Relaxed structures from a DFT study of these cases:
- a 2-atom Mn cluster on W(110)
- a single Mn adatom on W(110)
- a 3-atom Mn cluster on W(110)
- a 4-atom Mn cluster on W(110)
- a 5-atom Mn cluster on W(110)
- a 6-atom Mn cluster on W(110)

They can include metastable forms and reference structures, such as a clean host or a free molecule. Learned potentials proposed many of the starting structures, and made any amorphous part.

A slab (Mn4W96, net moment 3.2 μB), relaxed in PBEsol with the first 48 atoms held:
100
Lattice="10.9275 -7.7269 0 7.285 10.3025 0 0 0 25.1433" pbc="T T F"
W 7.285 -5.151 1.995
W 10.017 -5.151 1.995
W 3.643 -2.575 1.995
W 6.375 -2.575 1.995
W 9.106 -2.575 1.995
W 11.838 -2.575 1.995
W 0 0 1.995
W 2.732 0 1.995
W 5.464 0 1.995
W 8.195 0 1.995
W 10.927 0 1.995
W 13.659 0 1.995
W 1.821 2.575 1.995
W 4.553 2.575 1.995
W 7.285 2.575 1.995
W 10.017 2.575 1.995
W 12.749 2.575 1.995
W 15.481 2.575 1.995
W 3.643 5.151 1.995
W 6.375 5.151 1.995
W 9.106 5.151 1.995
W 11.838 5.151 1.995
W 5.464 7.727 1.995
W 8.195 7.727 1.995
W 9.106 -6.439 4.227
W 5.464 -3.863 4.227
W 8.195 -3.863 4.227
W 10.927 -3.863 4.227
W 1.821 -1.288 4.227
W 4.553 -1.288 4.227
W 7.285 -1.288 4.227
W 10.017 -1.288 4.227
W 12.749 -1.288 4.227
W 0.911 1.288 4.227
W 3.643 1.288 4.227
W 6.375 1.288 4.227
W 9.106 1.288 4.227
W 11.838 1.288 4.227
W 14.57 1.288 4.227
W 2.732 3.863 4.227
W 5.464 3.863 4.227
W 8.195 3.863 4.227
W 10.927 3.863 4.227
W 13.659 3.863 4.227
W 4.553 6.439 4.227
W 7.285 6.44 4.227
W 10.017 6.44 4.227
W 6.375 9.015 4.227
W 6.382 -2.555 6.44
W 5.475 0.016 6.449
W 9.095 5.135 6.449
W 11.821 5.137 6.439
W 7.285 -5.151 6.462
W 10.013 -5.151 6.466
W 3.64 -2.574 6.46
W 9.109 -2.575 6.467
W 11.838 -2.579 6.46
W 14.567 -2.574 6.458
W 0.004 -0.002 6.47
W 2.737 -0.001 6.469
W 8.207 0.006 6.452
W 10.933 -0.004 6.459
W 13.663 0.001 6.46
W 1.819 2.572 6.463
W 4.548 2.58 6.461
W 7.28 2.579 6.462
W 10.015 2.563 6.452
W 12.749 2.573 6.467
W 15.479 2.58 6.466
W 6.368 5.154 6.461
W 5.466 7.731 6.464
W 8.199 7.722 6.469
W 9.094 -6.43 8.619
W 5.473 -3.87 8.602
W 10.922 -3.867 8.617
W 13.654 -3.861 8.615
W 7.308 -1.265 8.64
W 10.032 -1.293 8.619
W 12.757 -1.294 8.613
W 15.476 -1.284 8.615
W 0.91 1.279 8.62
W 3.631 1.301 8.62
W 6.368 1.295 8.606
W 9.111 1.284 8.598
W 11.848 1.276 8.619
W 14.571 1.294 8.617
W 10.913 3.834 8.64
W 5.451 3.873 8.612
W 8.187 3.867 8.606
W 7.269 6.445 8.62
W 6.382 9.018 8.62
W 8.195 -3.84 8.663
W 1.846 -1.305 8.677
W 4.577 -1.253 8.676
W 13.637 3.856 8.663
W 9.992 6.405 8.676
Mn 3.664 -2.591 10.487
Mn 6.199 -2.621 10.523
Mn 11.822 5.332 10.523
Mn 4.814 -3.404 12.385

A slab (Mn5W96, net moment 4.1 μB), relaxed in r2SCAN+rVV10 with the first 48 atoms held:
101
Lattice="10.9521 -7.7443 0 7.3014 10.3257 0 0 0 25.2" pbc="T T F"
W 7.301 -5.163 2
W 10.039 -5.163 2
W 3.651 -2.581 2
W 6.389 -2.581 2
W 9.127 -2.581 2
W 11.865 -2.581 2
W 0 0 2
W 2.738 0 2
W 5.476 0 2
W 8.214 0 2
W 10.952 0 2
W 13.69 0 2
W 1.825 2.581 2
W 4.563 2.581 2
W 7.301 2.581 2
W 10.039 2.581 2
W 12.778 2.581 2
W 15.516 2.581 2
W 3.651 5.163 2
W 6.389 5.163 2
W 9.127 5.163 2
W 11.865 5.163 2
W 5.476 7.744 2
W 8.214 7.744 2
W 9.127 -6.454 4.236
W 5.476 -3.872 4.236
W 8.214 -3.872 4.236
W 10.952 -3.872 4.236
W 1.825 -1.291 4.236
W 4.563 -1.291 4.236
W 7.301 -1.291 4.236
W 10.039 -1.291 4.236
W 12.778 -1.291 4.236
W 0.913 1.291 4.236
W 3.651 1.291 4.236
W 6.389 1.291 4.236
W 9.127 1.291 4.236
W 11.865 1.291 4.236
W 14.603 1.291 4.236
W 2.738 3.872 4.236
W 5.476 3.872 4.236
W 8.214 3.872 4.236
W 10.952 3.872 4.236
W 13.69 3.872 4.236
W 4.563 6.454 4.236
W 7.301 6.454 4.236
W 10.039 6.454 4.236
W 6.389 9.035 4.236
W 7.305 -5.155 6.467
W 10.044 -5.154 6.468
W 3.654 -2.581 6.488
W 6.397 -2.574 6.476
W 9.133 -2.573 6.471
W 11.875 -2.579 6.465
W 0 0 6.482
W 2.734 -0.002 6.482
W 5.472 0.003 6.48
W 8.208 0.004 6.478
W 10.946 -0.006 6.464
W 13.688 -0.007 6.476
W 1.829 2.579 6.483
W 4.562 2.58 6.478
W 7.297 2.583 6.479
W 10.031 2.574 6.472
W 12.77 2.571 6.467
W 15.509 2.576 6.467
W 3.657 5.16 6.478
W 6.392 5.164 6.479
W 9.128 5.161 6.485
W 11.864 5.165 6.473
W 5.475 7.744 6.489
W 8.216 7.744 6.489
W 10.986 -3.846 8.649
W 4.551 -1.282 8.648
W 7.287 -1.281 8.641
W 10.033 -1.285 8.628
W 12.786 -1.303 8.632
W 3.648 1.292 8.643
W 6.38 1.3 8.643
W 9.114 1.303 8.637
W 2.755 3.861 8.649
W 5.478 3.868 8.642
W 8.204 3.881 8.648
W 7.309 6.454 8.646
W 9.115 9.035 8.647
W 9.133 -6.451 8.675
W 5.511 -3.828 8.688
W 8.251 -3.823 8.689
W 14.574 1.245 8.695
W 0.921 1.303 8.676
W 11.844 1.256 8.652
W 17.325 1.276 8.679
W 10.919 3.829 8.685
W 13.68 3.867 8.659
W 4.573 6.444 8.651
W 10.057 6.441 8.691
Mn 9.971 -5.158 10.727
Mn 12.818 2.632 10.722
Mn 15.611 2.618 10.777
Mn 14.502 5.135 10.751
Mn 11.761 5.227 10.751

A slab (Mn5W96, net moment 4.2 μB), relaxed in r2SCAN+rVV10 with the first 48 atoms held:
101
Lattice="10.9521 -7.7443 0 7.3014 10.3257 0 0 0 25.2" pbc="T T F"
W 7.301 -5.163 2
W 10.039 -5.163 2
W 3.651 -2.581 2
W 6.389 -2.581 2
W 9.127 -2.581 2
W 11.865 -2.581 2
W 0 0 2
W 2.738 0 2
W 5.476 0 2
W 8.214 0 2
W 10.952 0 2
W 13.69 0 2
W 1.825 2.581 2
W 4.563 2.581 2
W 7.301 2.581 2
W 10.039 2.581 2
W 12.778 2.581 2
W 15.516 2.581 2
W 3.651 5.163 2
W 6.389 5.163 2
W 9.127 5.163 2
W 11.865 5.163 2
W 5.476 7.744 2
W 8.214 7.744 2
W 9.127 -6.454 4.236
W 5.476 -3.872 4.236
W 8.214 -3.872 4.236
W 10.952 -3.872 4.236
W 1.825 -1.291 4.236
W 4.563 -1.291 4.236
W 7.301 -1.291 4.236
W 10.039 -1.291 4.236
W 12.778 -1.291 4.236
W 0.913 1.291 4.236
W 3.651 1.291 4.236
W 6.389 1.291 4.236
W 9.127 1.291 4.236
W 11.865 1.291 4.236
W 14.603 1.291 4.236
W 2.738 3.872 4.236
W 5.476 3.872 4.236
W 8.214 3.872 4.236
W 10.952 3.872 4.236
W 13.69 3.872 4.236
W 4.563 6.454 4.236
W 7.301 6.454 4.236
W 10.039 6.454 4.236
W 6.389 9.035 4.236
W 10.035 -5.171 6.464
W 12.774 -5.16 6.456
W 3.652 -2.579 6.482
W 6.392 -2.581 6.484
W 9.126 -2.581 6.476
W 11.871 -2.574 6.464
W 2.739 -0.001 6.481
W 5.478 -0.001 6.481
W 8.214 -0.003 6.484
W 10.953 0.002 6.487
W 13.692 0.009 6.473
W 4.565 2.581 6.481
W 7.3 2.58 6.482
W 10.036 2.582 6.481
W 12.772 2.585 6.479
W 15.508 2.577 6.473
W 3.655 5.17 6.471
W 6.393 5.16 6.483
W 9.128 5.162 6.479
W 11.863 5.166 6.481
W 14.602 5.161 6.487
W 5.48 7.741 6.457
W 8.218 7.741 6.483
W 7.297 10.319 6.471
W 4.557 -1.292 8.643
W 7.313 -1.299 8.648
W 6.388 1.297 8.643
W 9.126 1.294 8.645
W 14.592 1.299 8.633
W 8.217 3.869 8.644
W 10.945 3.877 8.647
W 4.594 6.482 8.643
W 10.043 6.452 8.644
W 12.774 6.453 8.645
W 6.372 8.997 8.643
W 8.197 -3.89 8.673
W 10.941 -3.864 8.653
W 10.051 -1.269 8.673
W 12.804 -1.247 8.689
W 0.921 1.28 8.677
W 3.668 1.279 8.658
W 11.849 1.306 8.651
W 16.396 3.833 8.689
W 2.751 3.868 8.677
W 5.485 3.88 8.681
W 13.67 3.882 8.651
W 7.322 6.439 8.655
W 9.122 9.024 8.681
Mn 10.935 -7.67 10.727
Mn 14.527 -2.591 10.727
Mn 10.025 -5.052 10.761
Mn 11.754 -2.605 10.762
Mn 1.835 2.574 10.806

A slab (Mn5W96, net moment 10.6 μB), relaxed in r2SCAN+rVV10 with the first 48 atoms held:
101
Lattice="10.9521 -7.7443 0 7.3014 10.3257 0 0 0 25.2" pbc="T T F"
W 7.301 -5.163 2
W 10.039 -5.163 2
W 3.651 -2.581 2
W 6.389 -2.581 2
W 9.127 -2.581 2
W 11.865 -2.581 2
W 0 0 2
W 2.738 0 2
W 5.476 0 2
W 8.214 0 2
W 10.952 0 2
W 13.69 0 2
W 1.825 2.581 2
W 4.563 2.581 2
W 7.301 2.581 2
W 10.039 2.581 2
W 12.778 2.581 2
W 15.516 2.581 2
W 3.651 5.163 2
W 6.389 5.163 2
W 9.127 5.163 2
W 11.865 5.163 2
W 5.476 7.744 2
W 8.214 7.744 2
W 9.127 -6.454 4.236
W 5.476 -3.872 4.236
W 8.214 -3.872 4.236
W 10.952 -3.872 4.236
W 1.825 -1.291 4.236
W 4.563 -1.291 4.236
W 7.301 -1.291 4.236
W 10.039 -1.291 4.236
W 12.778 -1.291 4.236
W 0.913 1.291 4.236
W 3.651 1.291 4.236
W 6.389 1.291 4.236
W 9.127 1.291 4.236
W 11.865 1.291 4.236
W 14.603 1.291 4.236
W 2.738 3.872 4.236
W 5.476 3.872 4.236
W 8.214 3.872 4.236
W 10.952 3.872 4.236
W 13.69 3.872 4.236
W 4.563 6.454 4.236
W 7.301 6.454 4.236
W 10.039 6.454 4.236
W 6.389 9.035 4.236
W 10.034 -5.157 6.494
W 6.386 -2.585 6.47
W 9.125 -2.58 6.485
W 11.858 -2.578 6.494
W 0.005 0.007 6.483
W 2.745 -0.003 6.494
W 5.477 -0.001 6.485
W 8.216 0.003 6.47
W 10.964 0.007 6.466
W 13.695 -0.006 6.478
W 1.825 2.581 6.496
W 4.568 2.576 6.494
W 7.304 2.595 6.466
W 10.048 2.594 6.452
W 12.788 2.574 6.476
W 15.523 2.578 6.478
W 14.6 5.15 6.466
W 3.646 5.156 6.483
W 6.381 5.166 6.478
W 9.116 5.17 6.475
W 11.856 5.15 6.452
W 5.476 7.744 6.476
W 10.94 7.737 6.466
W 8.208 7.75 6.478
W 9.136 -6.456 8.649
W 1.82 -1.283 8.649
W 12.783 -1.299 8.649
W 11.886 1.286 8.638
W 14.618 1.28 8.637
W 9.175 1.36 8.604
W 5.467 3.875 8.649
W 8.203 3.891 8.638
W 10.952 3.872 8.608
W 13.702 3.854 8.638
W 4.561 6.45 8.643
W 12.729 6.385 8.604
W 7.286 6.464 8.637
W 10.018 6.458 8.638
W 6.391 9.039 8.644
W 8.16 -3.907 8.71
W 10.914 -3.845 8.699
W 4.548 -1.353 8.709
W 7.301 -1.291 8.68
W 10.055 -1.229 8.709
W 0.923 1.305 8.65
W 3.689 1.264 8.699
W 6.442 1.326 8.709
W 2.728 3.858 8.65
Mn 6.292 -2.721 10.678
Mn 8.314 0.138 10.677
Mn 9.102 -2.564 10.778
Mn 5.501 -0.018 10.778
Mn 7.305 -1.292 12.559

A slab (Mn5W96, net moment 5.6 μB), relaxed in r2SCAN+rVV10 with the first 48 atoms held:
101
Lattice="10.9521 -7.7443 0 7.3014 10.3257 0 0 0 25.2" pbc="T T F"
W 7.301 -5.163 2
W 10.039 -5.163 2
W 3.651 -2.581 2
W 6.389 -2.581 2
W 9.127 -2.581 2
W 11.865 -2.581 2
W 0 0 2
W 2.738 0 2
W 5.476 0 2
W 8.214 0 2
W 10.952 0 2
W 13.69 0 2
W 1.825 2.581 2
W 4.563 2.581 2
W 7.301 2.581 2
W 10.039 2.581 2
W 12.778 2.581 2
W 15.516 2.581 2
W 3.651 5.163 2
W 6.389 5.163 2
W 9.127 5.163 2
W 11.865 5.163 2
W 5.476 7.744 2
W 8.214 7.744 2
W 9.127 -6.454 4.236
W 5.476 -3.872 4.236
W 8.214 -3.872 4.236
W 10.952 -3.872 4.236
W 1.825 -1.291 4.236
W 4.563 -1.291 4.236
W 7.301 -1.291 4.236
W 10.039 -1.291 4.236
W 12.778 -1.291 4.236
W 0.913 1.291 4.236
W 3.651 1.291 4.236
W 6.389 1.291 4.236
W 9.127 1.291 4.236
W 11.865 1.291 4.236
W 14.603 1.291 4.236
W 2.738 3.872 4.236
W 5.476 3.872 4.236
W 8.214 3.872 4.236
W 10.952 3.872 4.236
W 13.69 3.872 4.236
W 4.563 6.454 4.236
W 7.301 6.454 4.236
W 10.039 6.454 4.236
W 6.389 9.035 4.236
W 7.308 -5.154 6.463
W 10.046 -5.167 6.477
W 3.647 -2.578 6.478
W 6.383 -2.577 6.477
W 9.121 -2.59 6.463
W 11.861 -2.589 6.473
W 14.601 -2.58 6.489
W 0.005 -0.002 6.478
W 2.738 0 6.477
W 5.471 0.002 6.478
W 8.208 -0.007 6.473
W 10.946 -0.009 6.463
W 13.692 -0.001 6.479
W 16.426 0.001 6.49
W 1.829 2.578 6.478
W 4.566 2.585 6.482
W 7.303 2.58 6.489
W 10.037 2.583 6.479
W 12.784 2.59 6.463
W 15.522 2.588 6.473
W 6.389 5.163 6.495
W 9.128 5.162 6.489
W 11.869 5.171 6.473
W 8.212 7.741 6.482
W 8.214 -3.872 8.621
W 10.965 -3.879 8.638
W 1.825 -1.291 8.641
W 4.554 -1.284 8.64
W 7.291 -1.281 8.638
W 0.922 1.284 8.64
W 3.651 1.29 8.641
W 6.382 1.299 8.649
W 11.865 1.291 8.639
W 2.749 3.869 8.649
W 16.439 3.862 8.638
W 10.029 6.457 8.649
W 12.764 6.46 8.638
W 6.395 9.026 8.649
W 10.016 -1.323 8.655
W 12.744 -1.33 8.686
W 15.489 -1.272 8.703
W 9.101 1.246 8.686
W 14.628 1.335 8.687
W 5.484 3.883 8.65
W 8.241 3.853 8.703
W 10.986 3.911 8.687
W 13.713 3.905 8.655
W 7.293 6.442 8.65
Mn 10.966 0.02 10.706
Mn 12.765 2.564 10.708
Mn 13.701 -0.009 10.814
Mn 10.027 2.589 10.814
Mn 11.863 1.289 12.748

A slab (Mn5W96, net moment 3.7 μB), relaxed in RPBE with the first 48 atoms held:
101
Lattice="11.0765 -7.8323 0 7.3843 10.443 0 0 0 25.4863" pbc="T T F"
W 7.384 -5.222 2.023
W 10.153 -5.222 2.023
W 3.692 -2.61 2.023
W 6.462 -2.61 2.023
W 9.231 -2.61 2.023
W 12 -2.61 2.023
W 0 0 2.023
W 2.769 0 2.023
W 5.538 0 2.023
W 8.307 0 2.023
W 11.076 0 2.023
W 13.846 0 2.023
W 1.846 2.61 2.023
W 4.615 2.61 2.023
W 7.384 2.61 2.023
W 10.153 2.61 2.023
W 12.923 2.61 2.023
W 15.692 2.61 2.023
W 3.693 5.222 2.023
W 6.462 5.222 2.023
W 9.231 5.222 2.023
W 12 5.222 2.023
W 5.538 7.832 2.023
W 8.307 7.832 2.023
W 9.231 -6.527 4.284
W 5.538 -3.916 4.284
W 8.307 -3.916 4.284
W 11.076 -3.916 4.284
W 1.846 -1.306 4.284
W 4.615 -1.306 4.284
W 7.384 -1.306 4.284
W 10.153 -1.306 4.284
W 12.923 -1.306 4.284
W 0.923 1.306 4.284
W 3.692 1.306 4.284
W 6.462 1.306 4.284
W 9.231 1.306 4.284
W 12 1.306 4.284
W 14.769 1.306 4.284
W 2.769 3.916 4.284
W 5.538 3.916 4.284
W 8.307 3.916 4.284
W 11.076 3.916 4.284
W 13.846 3.916 4.284
W 4.615 6.527 4.284
W 7.384 6.527 4.284
W 10.153 6.527 4.284
W 6.462 9.138 4.284
W 7.392 -5.209 6.536
W 10.159 -5.21 6.539
W 6.473 -2.601 6.546
W 9.241 -2.6 6.542
W 12.012 -2.607 6.537
W 11.069 -0.008 6.537
W 13.841 -0.009 6.548
W 10.144 2.6 6.543
W 12.91 2.596 6.537
W 15.68 2.604 6.537
W 12.001 5.222 6.55
W 3.697 -2.611 6.564
W 2.763 -0.002 6.557
W 5.534 0.003 6.553
W 8.301 0.004 6.551
W 16.613 0 6.564
W 1.849 2.609 6.557
W 4.614 2.61 6.55
W 7.379 2.613 6.551
W 18.458 2.611 6.559
W 3.699 5.219 6.551
W 6.465 5.223 6.553
W 9.234 5.219 6.561
W 8.31 7.832 6.564
W 11.104 -3.896 8.747
W 4.606 -1.296 8.741
W 7.372 -1.297 8.729
W 10.149 -1.298 8.715
W 12.931 -1.317 8.719
W 3.686 1.308 8.734
W 6.45 1.314 8.735
W 9.218 1.317 8.725
W 2.785 3.907 8.74
W 5.541 3.912 8.733
W 8.3 3.922 8.74
W 4.622 6.518 8.743
W 7.394 6.527 8.737
W 9.22 9.138 8.738
W 9.24 -6.534 8.774
W 12.005 -6.515 8.775
W 5.566 -3.874 8.79
W 8.335 -3.874 8.783
W 11.984 1.28 8.75
W 14.747 1.263 8.791
W 17.525 1.291 8.778
W 11.045 3.881 8.789
W 13.837 3.915 8.751
W 10.175 6.512 8.791
Mn 10.022 -5.209 10.803
Mn 12.989 2.692 10.79
Mn 11.991 5.227 10.816
Mn 14.679 5.161 10.806
Mn 15.714 2.698 10.851

A slab (Mn5W96, net moment 3.7 μB), relaxed in PBEsol with the first 48 atoms held:
101
Lattice="10.9275 -7.7269 0 7.285 10.3025 0 0 0 25.1433" pbc="T T F"
W 7.285 -5.151 1.995
W 10.017 -5.151 1.995
W 3.643 -2.575 1.995
W 6.375 -2.575 1.995
W 9.106 -2.575 1.995
W 11.838 -2.575 1.995
W 0 0 1.995
W 2.732 0 1.995
W 5.464 0 1.995
W 8.195 0 1.995
W 10.927 0 1.995
W 13.659 0 1.995
W 1.821 2.575 1.995
W 4.553 2.575 1.995
W 7.285 2.575 1.995
W 10.017 2.575 1.995
W 12.749 2.575 1.995
W 15.481 2.575 1.995
W 3.643 5.151 1.995
W 6.375 5.151 1.995
W 9.106 5.151 1.995
W 11.838 5.151 1.995
W 5.464 7.727 1.995
W 8.195 7.727 1.995
W 9.106 -6.439 4.227
W 5.464 -3.863 4.227
W 8.195 -3.863 4.227
W 10.927 -3.863 4.227
W 1.821 -1.288 4.227
W 4.553 -1.288 4.227
W 7.285 -1.288 4.227
W 10.017 -1.288 4.227
W 12.749 -1.288 4.227
W 0.911 1.288 4.227
W 3.643 1.288 4.227
W 6.375 1.288 4.227
W 9.106 1.288 4.227
W 11.838 1.288 4.227
W 14.57 1.288 4.227
W 2.732 3.863 4.227
W 5.464 3.863 4.227
W 8.195 3.863 4.227
W 10.927 3.863 4.227
W 13.659 3.863 4.227
W 4.553 6.439 4.227
W 7.285 6.44 4.227
W 10.017 6.44 4.227
W 6.375 9.015 4.227
W 7.295 -5.135 6.435
W 10.024 -5.137 6.449
W 12.732 2.554 6.439
W 15.471 2.564 6.439
W 3.647 -2.576 6.474
W 6.385 -2.564 6.454
W 9.118 -2.562 6.452
W 11.85 -2.574 6.451
W 2.726 -0.001 6.467
W 5.459 0.004 6.462
W 8.189 0.005 6.461
W 10.919 -0.009 6.452
W 13.655 -0.012 6.459
W 1.823 2.574 6.468
W 4.551 2.575 6.459
W 7.28 2.578 6.46
W 10.006 2.566 6.454
W 3.648 5.148 6.461
W 9.111 5.149 6.472
W 6.379 5.153 6.462
W 11.837 5.153 6.458
W 5.462 7.725 6.473
W 8.199 7.726 6.474
W 7.284 10.3 6.468
W 10.946 -3.85 8.638
W 4.543 -1.279 8.626
W 7.271 -1.276 8.61
W 10.013 -1.28 8.599
W 12.757 -1.3 8.605
W 3.634 1.29 8.617
W 6.363 1.298 8.618
W 9.095 1.304 8.61
W 11.829 1.271 8.637
W 16.405 3.844 8.636
W 2.745 3.854 8.624
W 5.467 3.861 8.614
W 8.191 3.87 8.626
W 13.657 3.866 8.59
W 4.561 6.431 8.627
W 7.295 6.44 8.621
W 9.097 9.013 8.623
W 11.836 -6.429 8.662
W 5.485 -3.823 8.674
W 8.211 -3.827 8.663
W 14.555 1.248 8.676
W 17.29 1.275 8.664
W 10.903 3.836 8.68
W 10.042 6.422 8.677
Mn 14.502 5.033 10.535
Mn 9.78 -5.132 10.607
Mn 12.847 2.684 10.578
Mn 15.397 2.744 10.635
Mn 11.976 5.077 10.6

A slab (Mn5W96, net moment 8.9 μB), relaxed in RPBE with the first 48 atoms held:
101
Lattice="11.0765 -7.8323 0 7.3843 10.443 0 0 0 25.4863" pbc="T T F"
W 7.384 -5.222 2.023
W 10.153 -5.222 2.023
W 3.692 -2.61 2.023
W 6.462 -2.61 2.023
W 9.231 -2.61 2.023
W 12 -2.61 2.023
W 0 0 2.023
W 2.769 0 2.023
W 5.538 0 2.023
W 8.307 0 2.023
W 11.076 0 2.023
W 13.846 0 2.023
W 1.846 2.61 2.023
W 4.615 2.61 2.023
W 7.384 2.61 2.023
W 10.153 2.61 2.023
W 12.923 2.61 2.023
W 15.692 2.61 2.023
W 3.693 5.222 2.023
W 6.462 5.222 2.023
W 9.231 5.222 2.023
W 12 5.222 2.023
W 5.538 7.832 2.023
W 8.307 7.832 2.023
W 9.231 -6.527 4.284
W 5.538 -3.916 4.284
W 8.307 -3.916 4.284
W 11.076 -3.916 4.284
W 1.846 -1.306 4.284
W 4.615 -1.306 4.284
W 7.384 -1.306 4.284
W 10.153 -1.306 4.284
W 12.923 -1.306 4.284
W 0.923 1.306 4.284
W 3.692 1.306 4.284
W 6.462 1.306 4.284
W 9.231 1.306 4.284
W 12 1.306 4.284
W 14.769 1.306 4.284
W 2.769 3.916 4.284
W 5.538 3.916 4.284
W 8.307 3.916 4.284
W 11.076 3.916 4.284
W 13.846 3.916 4.284
W 4.615 6.527 4.284
W 7.384 6.527 4.284
W 10.153 6.527 4.284
W 6.462 9.138 4.284
W 6.454 -2.62 6.539
W 8.314 0.01 6.539
W 11.087 0.009 6.537
W 7.389 2.624 6.538
W 10.163 2.624 6.529
W 12.932 2.604 6.549
W 9.22 5.229 6.549
W 11.99 5.208 6.529
W 14.764 5.208 6.537
W 5.538 7.832 6.548
W 11.065 7.823 6.538
W 10.148 -5.216 6.567
W 9.226 -2.608 6.561
W 11.992 -2.608 6.567
W 0.005 0.008 6.556
W 2.776 -0.003 6.567
W 5.542 -0.002 6.561
W 13.851 -0.006 6.551
W 1.846 2.611 6.57
W 4.62 2.605 6.567
W 15.699 2.608 6.551
W 3.687 5.214 6.556
W 6.454 5.225 6.551
W 8.302 7.838 6.551
W 9.239 -6.53 8.74
W 1.84 -1.298 8.74
W 12.928 -1.313 8.74
W 0.933 1.321 8.742
W 12.023 1.3 8.725
W 14.784 1.295 8.728
W 9.274 1.367 8.71
W 2.758 3.901 8.742
W 5.529 3.919 8.74
W 8.294 3.936 8.725
W 11.076 3.916 8.7
W 13.858 3.896 8.725
W 4.611 6.521 8.732
W 7.369 6.538 8.728
W 10.13 6.532 8.725
W 12.879 6.465 8.71
W 6.465 9.144 8.732
W 8.259 -3.954 8.807
W 11.034 -3.886 8.796
W 4.595 -1.363 8.807
W 7.384 -1.305 8.774
W 10.173 -1.247 8.807
W 3.734 1.276 8.796
W 6.509 1.344 8.807
Mn 6.416 -2.675 10.707
Mn 8.352 0.064 10.707
Mn 9.178 -2.573 10.843
Mn 5.59 -0.037 10.843
Mn 7.384 -1.306 12.53

A slab (Mn5W96, net moment 6.6 μB), relaxed in PBEsol with the first 48 atoms held:
101
Lattice="10.9275 -7.7269 0 7.285 10.3025 0 0 0 25.1433" pbc="T T F"
W 7.285 -5.151 1.995
W 10.017 -5.151 1.995
W 3.643 -2.575 1.995
W 6.375 -2.575 1.995
W 9.106 -2.575 1.995
W 11.838 -2.575 1.995
W 0 0 1.995
W 2.732 0 1.995
W 5.464 0 1.995
W 8.195 0 1.995
W 10.927 0 1.995
W 13.659 0 1.995
W 1.821 2.575 1.995
W 4.553 2.575 1.995
W 7.285 2.575 1.995
W 10.017 2.575 1.995
W 12.749 2.575 1.995
W 15.481 2.575 1.995
W 3.643 5.151 1.995
W 6.375 5.151 1.995
W 9.106 5.151 1.995
W 11.838 5.151 1.995
W 5.464 7.727 1.995
W 8.195 7.727 1.995
W 9.106 -6.439 4.227
W 5.464 -3.863 4.227
W 8.195 -3.863 4.227
W 10.927 -3.863 4.227
W 1.821 -1.288 4.227
W 4.553 -1.288 4.227
W 7.285 -1.288 4.227
W 10.017 -1.288 4.227
W 12.749 -1.288 4.227
W 0.911 1.288 4.227
W 3.643 1.288 4.227
W 6.375 1.288 4.227
W 9.106 1.288 4.227
W 11.838 1.288 4.227
W 14.57 1.288 4.227
W 2.732 3.863 4.227
W 5.464 3.863 4.227
W 8.195 3.863 4.227
W 10.927 3.863 4.227
W 13.659 3.863 4.227
W 4.553 6.439 4.227
W 7.285 6.44 4.227
W 10.017 6.44 4.227
W 6.375 9.015 4.227
W 6.362 -2.593 6.441
W 8.208 0.017 6.441
W 10.937 0.01 6.449
W 7.291 2.588 6.45
W 10.025 2.587 6.447
W 11.83 5.14 6.446
W 14.564 5.139 6.449
W 10.917 7.717 6.449
W 10.013 -5.148 6.474
W 9.104 -2.574 6.468
W 11.834 -2.573 6.474
W 0.004 0.006 6.463
W 2.736 -0.002 6.474
W 5.466 -0.001 6.468
W 13.664 -0.005 6.46
W 1.821 2.576 6.477
W 4.556 2.573 6.474
W 12.757 2.57 6.46
W 15.487 2.573 6.46
W 3.638 5.145 6.463
W 6.368 5.154 6.46
W 9.098 5.157 6.46
W 5.464 7.727 6.456
W 8.191 7.732 6.46
W 9.117 -6.446 8.623
W 1.812 -1.28 8.623
W 7.285 -1.287 8.623
W 12.759 -1.296 8.622
W 0.92 1.302 8.625
W 9.14 1.336 8.618
W 11.86 1.284 8.607
W 14.585 1.277 8.613
W 2.722 3.85 8.625
W 13.671 3.844 8.607
W 5.453 3.87 8.622
W 8.184 3.883 8.607
W 10.927 3.863 8.591
W 4.55 6.434 8.612
W 7.27 6.45 8.613
W 9.995 6.444 8.607
W 12.714 6.39 8.616
W 6.378 9.02 8.612
W 8.162 -3.904 8.683
W 10.891 -3.838 8.68
W 4.526 -1.333 8.683
W 10.045 -1.242 8.682
W 3.678 1.262 8.68
W 6.408 1.329 8.682
Mn 6.397 -2.543 10.479
Mn 8.17 -0.036 10.48
Mn 9.002 -2.5 10.586
Mn 5.568 -0.071 10.584
Mn 7.28 -1.287 12.206
